Relaxed point defects in YAl3C3 (P-31m)

Each is one defect in a periodic cell, named by the atoms that it adds and removes. Nearby atoms may have rearranged, and its site needn't be the most stable one. Unless it was free, the lattice is the bulk crystal's, which may come from another functional.

One interstitial He atom (Al6C6HeY2), relaxed in r2SCAN with the lattice free:
15
Lattice="2.9728 5.149 0 2.9728 -5.149 0 0 0 -6.1336" pbc="T T T"
Y 2.972 -1.716 -6.126
He 5.945 0.001 -6.126
Y 2.972 1.717 -6.126
C 4.924 -1.767 -4.373
C 2.04 0.001 -4.373
C 4.924 1.768 -4.373
Al 3.937 -3.477 -3.92
Al 4.014 0.001 -3.92
Al 3.937 3.478 -3.92
Al 4.979 -1.671 -2.198
Al 1.93 0.001 -2.198
Al 4.979 1.672 -2.198
C 3.992 -3.381 -1.745
C 3.903 0.001 -1.745
C 3.992 3.382 -1.745
